Relaxed structures from a DFT study of an ordered monolayer of the amine C8H19N (R-NH2 → RNH2*, R = octyl) on bare Cu(111)

They can include metastable forms, forms that only their symmetry keeps from distorting, and reference structures, such as a clean host or a free molecule. Many lattices were held, and may come from another functional. Learned potentials proposed many of the starting structures, and made any amorphous part.

A slab (16 C, 28 Cu, 38 H and 2 N atoms), relaxed in rev-vdW-DF2 with the first 14 atoms held:
84
Lattice="-6.2938 6.5407 0 -3.7763 -2.1802 0 0 0 36" pbc="T T F"
Cu -3.776 -0.727 1
Cu -1.259 -0.727 1
Cu -5.035 1.453 1
Cu -2.518 1.453 1
Cu -8.811 3.634 1
Cu -6.294 3.634 1
Cu -3.776 3.634 1
Cu -2.518 -1.453 3.055
Cu -6.294 0.727 3.055
Cu -3.776 0.727 3.055
Cu -1.259 0.727 3.055
Cu -7.553 2.907 3.055
Cu -5.035 2.907 3.055
Cu -6.294 5.087 3.055
Cu -2.506 -0.008 5.108
Cu -6.267 2.158 5.147
Cu -10.042 4.343 5.142
Cu -5.029 0.006 5.152
Cu -3.781 2.161 5.158
Cu -7.554 4.343 5.153
Cu -5.02 4.374 5.152
Cu -3.754 -0.733 7.176
Cu -1.246 -0.71 7.171
Cu -2.499 1.417 7.196
Cu -6.273 3.622 7.172
Cu -3.764 3.618 7.184
Cu -5.013 1.427 7.387
Cu -8.809 3.615 7.392
H -7.548 4.025 9.547
N -5.176 1.472 9.607
H -6.117 1.886 9.635
N -8.575 4.04 9.565
H -8.851 5.027 9.637
H -1.923 1.656 9.901
H -4.509 2.189 9.914
H -5.299 4.347 10.339
H -4.05 -0.107 10.366
C -5.096 0.25 10.417
C -5.331 5.406 10.666
H -6.399 5.662 10.792
H -7.277 3.161 11.795
C -5.542 0.403 11.871
H -6.587 0.775 11.892
C -8.346 3.382 11.982
H -2.273 0.496 12.139
H -8.385 4.441 12.307
H -4.929 1.179 12.373
H -4.409 -1.267 12.66
C -1.68 1.275 12.66
H -5.114 3.612 12.749
C -5.084 4.661 13.106
H -6.131 4.927 13.342
C -2.173 1.409 14.101
H -3.224 1.759 14.096
H -6.982 2.216 14.143
H -2.643 -0.685 14.377
C -8.01 2.556 14.374
H -5.369 0.022 14.615
H -7.913 3.613 14.687
H -1.021 -0.227 14.923
C -2.077 0.111 14.902
H -4.944 2.871 15.224
C -4.789 3.921 15.542
H -5.794 4.303 15.807
C -2.597 0.233 16.335
H -3.66 0.549 16.314
H -6.684 1.326 16.521
H -9.298 4.667 16.595
C -3.891 3.947 16.778
H -2.051 1.041 16.859
C -2.471 -1.066 17.133
H -7.463 2.816 17.06
H -7.7 5.174 17.159
H -4.714 2.169 17.689
C -4.479 3.209 17.98
H -5.447 3.672 18.25
C -3.004 -0.959 18.561
H -4.069 -0.672 18.567
H -6.36 0.564 18.959
H -2.454 -0.196 19.135
H -9.207 4.625 19.1
C -3.558 3.204 19.199
H -7.136 2.048 19.555
H -3.998 2.638 20.035

A slab (16 C, 28 Cu, 38 H and 2 N atoms), relaxed in rev-vdW-DF2 with the first 14 atoms held:
84
Lattice="-6.2938 6.5407 0 -3.7763 -2.1802 0 0 0 36" pbc="T T F"
Cu -3.776 -0.727 1
Cu -1.259 -0.727 1
Cu -5.035 1.453 1
Cu -2.518 1.453 1
Cu -8.811 3.634 1
Cu -6.294 3.634 1
Cu -3.776 3.634 1
Cu -2.518 -1.453 3.055
Cu -6.294 0.727 3.055
Cu -3.776 0.727 3.055
Cu -1.259 0.727 3.055
Cu -7.553 2.907 3.055
Cu -5.035 2.907 3.055
Cu -6.294 5.087 3.055
Cu -2.506 -0.009 5.132
Cu -7.547 4.357 5.123
Cu -5.023 4.358 5.119
Cu -6.291 6.534 5.13
Cu -5.024 0.016 5.179
Cu -6.262 2.161 5.162
Cu -3.781 2.16 5.176
Cu -3.75 -0.759 7.212
Cu -2.497 1.424 7.201
Cu -8.8 3.629 7.213
Cu -6.295 3.647 7.182
Cu -3.775 3.638 7.179
Cu -7.541 5.803 7.253
Cu -5.023 1.451 7.473
H -5.404 4.481 9.376
N -5.115 1.476 9.614
H -4.051 -0.333 9.81
H -6.078 1.184 9.827
H -5.026 2.46 9.929
H -3.152 1.123 10.233
C -4.138 0.634 10.341
H -8.136 3.138 10.276
N -5.032 4.543 10.341
H -6.858 5.599 10.782
C -6.122 4.913 11.26
H -6.672 3.993 11.528
C -4.462 0.386 11.816
H -5.341 -0.285 11.885
H -3.615 -0.179 12.251
H -5.637 2.145 12.293
H -8.876 4.332 12.274
H -3.899 2.362 12.523
C -5.583 5.552 12.532
C -4.725 1.636 12.658
H -4.787 4.902 12.946
H -1.18 -0.142 13.175
C -6.653 5.783 13.597
H -7.108 4.814 13.87
C -4.89 1.309 14.143
H -5.673 0.533 14.262
H -3.954 0.856 14.525
H -3.157 -1.286 14.595
H -6.206 2.951 14.639
H -4.488 3.312 14.859
C -9.886 4.274 14.858
C -5.252 2.52 15.001
H -9.048 3.667 15.255
H -1.693 0.724 15.576
C -0.861 0.098 15.958
H -7.601 5.658 16.202
C -5.377 2.204 16.492
H -6.125 1.398 16.638
H -4.415 1.798 16.864
H -3.677 -0.447 16.999
H -6.744 3.806 16.965
C -4.075 -1.451 17.232
H -5.04 4.232 17.152
C -5.773 3.421 17.329
H -9.502 4.492 17.583
H -2.193 1.42 18.006
C -1.323 0.833 18.362
H -1.711 -0.176 18.589
C -5.866 3.131 18.826
H -6.61 2.343 19.034
H -4.898 2.786 19.226
H -6.162 4.029 19.393
H -4.196 0.314 19.457
C -4.545 -0.716 19.638
H -3.689 -1.293 20.026
H -1.531 1.504 20.432

A slab (16 C, 28 Cu, 38 H and 2 N atoms), relaxed in rev-vdW-DF2 with the first 14 atoms held:
84
Lattice="-6.2938 6.5407 0 -3.7763 -2.1802 0 0 0 36" pbc="T T F"
Cu -3.776 -0.727 1
Cu -1.259 -0.727 1
Cu -5.035 1.453 1
Cu -2.518 1.453 1
Cu -8.811 3.634 1
Cu -6.294 3.634 1
Cu -3.776 3.634 1
Cu -2.518 -1.453 3.055
Cu -6.294 0.727 3.055
Cu -3.776 0.727 3.055
Cu -1.259 0.727 3.055
Cu -7.553 2.907 3.055
Cu -5.035 2.907 3.055
Cu -6.294 5.087 3.055
Cu -5.015 -0.014 5.136
Cu -6.294 2.196 5.148
Cu -3.767 2.178 5.104
Cu -7.526 4.345 5.149
Cu -3.769 -2.165 5.155
Cu -2.525 -0.016 5.154
Cu -5.041 4.346 5.161
Cu -5.021 1.458 7.154
Cu -2.521 1.459 7.166
Cu -8.79 3.626 7.18
Cu -3.746 3.605 7.204
Cu -7.543 5.802 7.185
Cu -3.765 -0.752 7.389
Cu -6.271 3.606 7.408
N -4.103 -0.317 9.53
H -4.052 0.71 9.452
H -6.077 4.912 9.522
N -6.193 3.896 9.642
H -5.088 -0.552 9.702
H -4.216 3.331 10.016
H -7.147 3.737 9.98
H -2.174 -0.715 10.205
C -3.212 -0.821 10.579
C -5.183 3.34 10.559
H -3.394 -1.907 10.681
H -5.447 2.283 10.744
H -8.508 2.961 11.659
H -3.158 0.956 11.79
C -3.356 -0.124 11.93
C -5.051 4.104 11.881
H -4.404 -0.205 12.282
H -6.862 1.157 12.4
H -6.048 4.19 12.355
H -1.375 -0.684 12.584
C -4.072 3.487 12.884
C -2.407 -0.685 12.988
H -4.428 2.48 13.172
H -8.953 4.796 13.184
H -7.264 3.153 13.851
H -2.124 1.142 14.103
C -7.673 2.166 14.139
C -2.424 0.095 14.3
H -4.894 4.551 14.578
H -3.461 0.144 14.69
H -5.787 1.308 14.772
H -6.782 5.929 14.952
C -6.778 1.543 15.21
C -1.51 -0.503 15.369
H -3.431 2.753 15.527
H -8.145 5.013 15.611
H -6.128 3.395 16.128
H -4.837 -0.84 16.403
C -6.585 2.436 16.437
C -1.44 0.33 16.648
H -7.576 2.696 16.859
H -2.463 0.479 17.047
H -4.74 1.534 17.101
H -5.844 6.072 17.316
C -5.728 1.795 17.528
C -0.561 -0.291 17.732
H -6.187 0.837 17.835
H -7.253 5.253 17.998
H -5.064 3.644 18.482
H -3.8 -0.619 18.756
C -5.535 2.685 18.755
C -4.23 -1.608 18.989
H -6.502 2.916 19.233
H -1.444 0.739 19.443
H -4.898 2.2 19.511
H -9.884 4.46 19.751

A slab (8 C, 16 Cu, 19 H and 1 N atoms), relaxed in rev-vdW-DF2 with the first 8 atoms held:
44
Lattice="-2.5175 4.3604 0 -3.7763 -2.1802 0 0 0 36" pbc="T T F"
Cu -3.776 -0.727 1
Cu -1.259 -0.727 1
Cu -5.035 1.453 1
Cu -2.518 1.453 1
Cu -2.517 -1.454 3.055
Cu -3.776 0.727 3.055
Cu -1.259 0.727 3.055
Cu -2.517 2.907 3.055
Cu -3.753 -2.146 5.139
Cu -4.995 0.006 5.135
Cu -3.747 2.199 5.1
Cu -2.508 0.008 5.156
Cu -4.982 1.486 7.152
Cu -2.482 1.497 7.172
Cu -3.726 3.645 7.173
Cu -3.727 -0.702 7.367
N -3.882 -0.617 9.554
H -4.857 -0.305 9.645
H -2.893 3.873 9.787
H -3.282 0.161 9.853
H -5.066 2.288 10.221
C -3.627 -1.847 10.318
C -0.276 0.357 11.785
H -1.355 0.602 11.849
H -3.022 2.571 11.87
H -3.519 -1.016 12.327
H -5.227 0.972 12.438
C -2.536 3.372 12.466
H -1.603 -0.857 13.935
H -3.226 1.138 13.933
C -3.035 3.291 13.909
H -1.677 1.733 14.542
H -2.555 4.087 14.511
C -2.766 1.932 14.556
H -3.445 -0.347 15.975
C -3.285 1.806 15.988
H -4.376 1.991 16.005
H -1.903 0.258 16.589
C -2.993 0.44 16.61
H -2.834 2.599 16.616
C -3.509 0.303 18.041
H -4.599 0.468 18.089
H -3.303 -0.697 18.454
H -3.034 1.042 18.706

A slab (8 C, 16 Cu, 19 H and 1 N atoms), relaxed in rev-vdW-DF2 with the first 8 atoms held:
44
Lattice="5.035 0 0 2.5175 4.3604 0 0 0 36" pbc="T T F"
Cu 2.518 1.453 1
Cu 5.035 1.453 1
Cu 3.776 3.634 1
Cu 6.294 3.634 1
Cu 1.259 0.727 3.055
Cu 3.776 0.727 3.055
Cu 2.518 2.907 3.055
Cu 5.035 2.907 3.055
Cu 3.777 2.195 5.131
Cu 6.291 2.181 5.099
Cu 2.532 4.351 5.132
Cu 5.022 4.352 5.131
Cu 2.508 1.461 7.147
Cu 5.035 1.451 7.156
Cu 6.298 3.629 7.157
Cu 3.768 3.636 7.377
N 4.069 3.669 9.55
H 5.09 3.795 9.549
H 3.991 1.6 9.722
H 1.132 0.171 9.918
C 3.684 2.479 10.323
H 2.578 2.448 10.355
H 4.215 0.22 11.747
C 4.278 2.381 11.726
H 5.382 2.463 11.656
H 3.946 3.234 12.35
C 3.911 1.06 12.405
H 2.809 0.985 12.492
H 0.614 0.941 13.688
C 4.547 0.876 13.783
H 1.939 3.075 13.783
H 4.252 1.717 14.44
C 6.692 3.913 14.45
H 5.59 3.855 14.553
H 3.406 3.76 15.721
H 2.196 1.55 15.799
C 2.303 3.708 15.82
H 4.539 0.182 16.491
C 1.915 2.382 16.472
H 5.849 2.336 16.564
C 2.553 2.172 17.844
H 3.655 2.194 17.779
H 2.263 1.204 18.284
H 2.249 2.964 18.549

A slab (8 C, 16 Cu, 19 H and 1 N atoms), relaxed in rev-vdW-DF2 with the first 8 atoms held:
44
Lattice="5.035 0 0 2.5175 4.3604 0 0 0 36" pbc="T T F"
Cu 2.518 1.453 1
Cu 5.035 1.453 1
Cu 3.776 3.634 1
Cu 6.294 3.634 1
Cu 1.259 0.727 3.055
Cu 3.776 0.727 3.055
Cu 2.518 2.907 3.055
Cu 5.035 2.907 3.055
Cu 3.776 2.178 5.101
Cu 6.294 2.195 5.134
Cu 5.051 4.352 5.131
Cu 7.541 4.353 5.131
Cu 3.784 3.625 7.147
Cu 2.517 1.447 7.163
Cu 5.03 1.456 7.161
Cu 6.279 3.624 7.369
H 7.506 4.303 9.423
N 6.68 3.697 9.514
H 1.987 2.76 9.754
H 2.613 0.632 10.054
H 4.21 2.722 10.308
C 5.753 4.211 10.536
C 4.856 3.126 11.111
H 3.79 0.332 11.364
H 5.482 2.28 11.461
H 0.899 0.153 11.936
H 2.395 2.258 12.276
C 4.041 3.668 12.286
C 3.151 2.644 12.984
H 4.736 4.099 13.031
H 3.764 1.77 13.278
H 6.904 4.099 13.946
H 5.786 1.879 14.237
C 2.461 3.206 14.227
C 1.552 2.201 14.93
H 3.229 3.565 14.937
H 2.133 1.286 15.162
H 5.39 3.655 15.991
H 4.231 1.411 16.237
C 5.963 2.736 16.219
C 5.051 1.721 16.905
H 6.767 3.044 16.911
H 0.577 0.812 17.183
H 4.602 2.129 17.824

A slab (8 C, 20 Cu, 19 H and 1 N atoms), relaxed in rev-vdW-DF2 with the first 10 atoms held:
48
Lattice="-5.035 4.3604 0 -3.7763 -2.1802 0 0 0 36" pbc="T T F"
Cu -3.776 -0.727 1
Cu -1.259 -0.727 1
Cu -7.552 1.453 1
Cu -5.035 1.453 1
Cu -2.518 1.453 1
Cu -2.518 -1.453 3.055
Cu -6.294 0.727 3.055
Cu -3.776 0.727 3.055
Cu -1.259 0.727 3.055
Cu -5.035 2.907 3.055
Cu -5.038 -0.025 5.115
Cu -3.778 2.149 5.117
Cu -2.506 -0.035 5.154
Cu -6.294 2.172 5.173
Cu -5.053 4.322 5.163
Cu -3.788 -0.758 7.178
Cu -7.549 1.392 7.189
Cu -5.015 1.391 7.22
Cu -2.521 1.433 7.198
Cu -6.281 3.581 7.4
H -2.365 -0.018 9.523
N -1.521 -0.605 9.558
H -7.266 1.787 9.694
H -0.777 -0.027 9.965
H -4.79 1.772 10.043
C -6.78 2.531 10.357
C -5.477 1.96 10.893
H -6.043 -0.119 10.975
H -7.465 2.73 11.206
H -4.99 2.711 11.545
H -3.626 0.08 11.738
C -5.706 0.668 11.677
C -4.472 0.194 12.443
H -6.538 0.812 12.395
H -1.17 0.263 12.482
C -4.695 -1.114 13.203
H -4.161 0.982 13.155
H -7.635 2.735 13.411
H -1.807 1.169 13.854
H -5.254 2.889 14.011
C -3.5 -1.551 14.05
H -3.273 -0.766 14.797
C -4.98 3.655 14.762
H -6.662 0.874 14.907
H -5.853 3.742 15.433
C -3.767 3.175 15.559
H -3.963 2.206 16.044
H -7.273 1.716 16.348

A slab (8 C, 20 Cu, 19 H and 1 N atoms), relaxed in rev-vdW-DF2 with the first 10 atoms held:
48
Lattice="-5.035 4.3604 0 -3.7763 -2.1802 0 0 0 36" pbc="T T F"
Cu -3.776 -0.727 1
Cu -1.259 -0.727 1
Cu -7.552 1.453 1
Cu -5.035 1.453 1
Cu -2.518 1.453 1
Cu -2.518 -1.453 3.055
Cu -6.294 0.727 3.055
Cu -3.776 0.727 3.055
Cu -1.259 0.727 3.055
Cu -5.035 2.907 3.055
Cu -6.299 2.157 5.115
Cu -3.785 2.161 5.116
Cu -5.024 -0.028 5.166
Cu -2.539 -0.027 5.164
Cu -0.006 0 5.157
Cu -7.546 1.404 7.195
Cu -5.053 1.443 7.216
Cu -2.534 1.435 7.187
Cu -6.291 3.587 7.177
Cu -3.8 -0.753 7.399
H -2.661 -1.491 9.514
N -3.515 -0.919 9.553
H -2.823 1.056 9.698
H -4.247 -1.511 9.962
H -5.303 1.045 10.039
C -3.305 0.306 10.356
C -4.615 0.864 10.889
H -4.075 2.951 10.977
H -2.622 0.111 11.207
H -5.096 0.107 11.54
C -4.4 2.156 11.677
H -6.491 2.709 11.755
H -3.562 2.021 12.39
H -3.934 -1.81 12.471
C -5.635 2.613 12.451
H -5.927 1.825 13.171
C -5.425 3.929 13.2
H -2.493 0.038 13.429
H -4.529 3.844 13.842
H -4.914 -0.078 13.969
C -1.583 -0.005 14.057
C -5.155 -0.833 14.74
H -1.782 -0.782 14.82
H -3.487 1.892 14.918
H -4.267 -0.886 15.395
C -2.587 1.816 15.551
H -6.184 0.626 16.002
H -2.816 1.114 16.369

A slab (8 C, 20 Cu, 19 H and 1 N atoms), relaxed in rev-vdW-DF2 with the first 10 atoms held:
48
Lattice="-5.035 4.3604 0 -3.7763 -2.1802 0 0 0 36" pbc="T T F"
Cu -3.776 -0.727 1
Cu -1.259 -0.727 1
Cu -7.552 1.453 1
Cu -5.035 1.453 1
Cu -2.518 1.453 1
Cu -2.518 -1.453 3.055
Cu -6.294 0.727 3.055
Cu -3.776 0.727 3.055
Cu -1.259 0.727 3.055
Cu -5.035 2.907 3.055
Cu -5.039 -0.029 5.12
Cu -2.52 -0.022 5.116
Cu -6.31 2.142 5.162
Cu -3.778 2.174 5.177
Cu -5.019 4.326 5.151
Cu -3.782 -0.748 7.191
Cu -5.03 1.393 7.202
Cu -2.502 1.391 7.227
Cu -6.296 3.603 7.17
Cu -7.554 1.386 7.41
H -3.282 -1.845 9.563
N -7.555 1.823 9.556
H -6.683 2.36 9.637
H -2.813 1.37 9.903
H -4.874 2.516 10.535
H -5.588 0.395 10.717
C -3.923 3.058 10.679
C -2.785 2.05 10.778
H -1.86 -0.539 11.476
H -7.788 1.423 11.64
C -2.877 1.272 12.091
H -4.572 -1.491 12.172
H -3.869 0.785 12.162
C -1.791 0.216 12.283
H -2.838 1.983 12.94
H -5.916 2.045 13.129
C -1.885 -0.466 13.65
H -2.889 -0.922 13.76
H -4.85 3.283 13.795
C -5.854 2.832 13.906
H -1.823 0.303 14.444
H -4.934 0.336 14.778
C -5.962 2.191 15.291
H -6.967 1.744 15.408
C -4.892 1.13 15.543
H -3.88 1.567 15.502
H -5.894 2.982 16.061
H -5.011 0.654 16.529
